Relaxed surfaces of AgCd3 (P-6m2)

Miller indices refer to the conventional cell with roughly a = 3.1 Å, c = 9.6 Å. A slab's termination, or an adsorbate's site, needn't be the most stable one. Unless it was free, the lattice is the bulk crystal's, which may come from another functional.

A (10-10) slab (6 Ag and 18 Cd atoms), relaxed in r2SCAN with the first 8 atoms held:
24
Lattice="3.1161 0 0 0 9.5449 0 0 0 28.7926" pbc="T T F"
Ag 0 0 12.597
Cd 0 4.772 12.597
Cd 1.558 2.277 13.497
Cd 1.558 7.268 13.497
Ag 1.558 0 15.296
Cd 1.558 4.772 15.296
Cd 0 2.277 16.195
Cd 0 7.268 16.195
Cd 0 4.772 7.22
Ag 0 0 7.719
Cd 1.558 2.327 7.737
Cd 1.558 7.218 7.737
Cd 1.558 4.772 9.938
Ag 1.558 0 10.119
Cd 0 2.322 10.688
Cd 0 7.223 10.688
Ag 0 0 17.964
Cd 0 4.772 18.334
Cd 1.558 2.295 18.84
Cd 1.558 7.25 18.84
Ag 1.558 0 20.613
Cd 0 2.215 21.547
Cd 0 7.33 21.547
Cd 1.558 4.772 21.557

A (0001) slab (2 Ag and 6 Cd atoms), relaxed in r2SCAN with the first 4 atoms held:
8
Lattice="3.1161 0 0 -1.558 2.6986 0 0 0 30.9945" pbc="T T F"
Ag 0 0 11.972
Cd 0 1.799 14.25
Cd 0 0 16.745
Cd 0 1.799 19.24
Cd 0 0 6.95
Cd 0 1.799 9.643
Ag 0 0 21.521
Cd 0 1.799 23.856

A (10-11) slab (6 Ag and 18 Cd atoms), relaxed in r2SCAN with the first 8 atoms held:
24
Lattice="3.1161 0 0 1.558 9.9191 0 0 0 28.8692" pbc="T T F"
Ag 1.558 8.451 12.394
Cd 3.116 6.015 12.64
Cd 3.116 3.124 13.692
Cd 1.558 0.478 13.879
Ag 3.116 7.717 14.99
Cd 1.558 5.281 15.237
Cd 1.558 2.39 16.289
Cd 1.558 9.663 16.476
Cd 3.116 7.366 7.299
Ag 1.558 9.709 7.671
Cd 1.558 2.059 8.345
Cd 3.116 4.59 8.262
Cd 1.558 6.657 10.006
Ag 3.116 9.098 10.005
Cd 1.558 3.834 11.033
Cd 3.116 1.275 11.201
Ag 1.558 6.953 17.589
Cd 3.116 4.527 17.887
Cd 3.116 1.728 19.034
Cd 3.116 8.988 18.969
Ag 3.116 6.315 20.191
Cd 1.558 3.951 20.703
Cd 1.558 8.316 21.571
Cd 1.558 1.012 21.656

A (20-21) slab (8 Ag and 24 Cd atoms), relaxed in r2SCAN with the first 12 atoms held:
32
Lattice="3.1161 0 0 1.558 19.2797 0 0 0 24.9616" pbc="T T F"
Cd 1.558 4.348 10.54
Cd 3.116 1.751 11.081
Ag 1.558 9.073 11.208
Cd 3.116 6.693 11.78
Cd 1.558 13.799 11.876
Cd 3.116 11.202 12.417
Ag 1.558 18.524 12.544
Cd 3.116 16.144 13.116
Cd 3.116 3.97 13.212
Cd 1.558 1.373 13.754
Ag 3.116 8.696 13.88
Cd 1.558 6.315 14.452
Cd 3.116 16.699 7.574
Ag 1.558 19.048 7.686
Cd 3.116 4.618 7.903
Cd 1.558 2.09 8.117
Cd 1.558 7.017 8.748
Ag 3.116 9.362 8.867
Cd 3.116 14.113 8.996
Cd 1.558 11.644 9.482
Ag 3.116 18.838 10.086
Cd 1.558 16.434 10.363
Cd 3.116 13.544 14.739
Cd 1.558 10.931 14.993
Ag 3.116 18.153 15.213
Cd 1.558 15.901 16.042
Cd 1.558 3.61 16.27
Cd 3.116 1.009 16.372
Ag 1.558 8.433 16.513
Cd 3.116 6.097 17.108
Cd 1.558 13.179 17.481
Cd 3.116 10.582 17.645
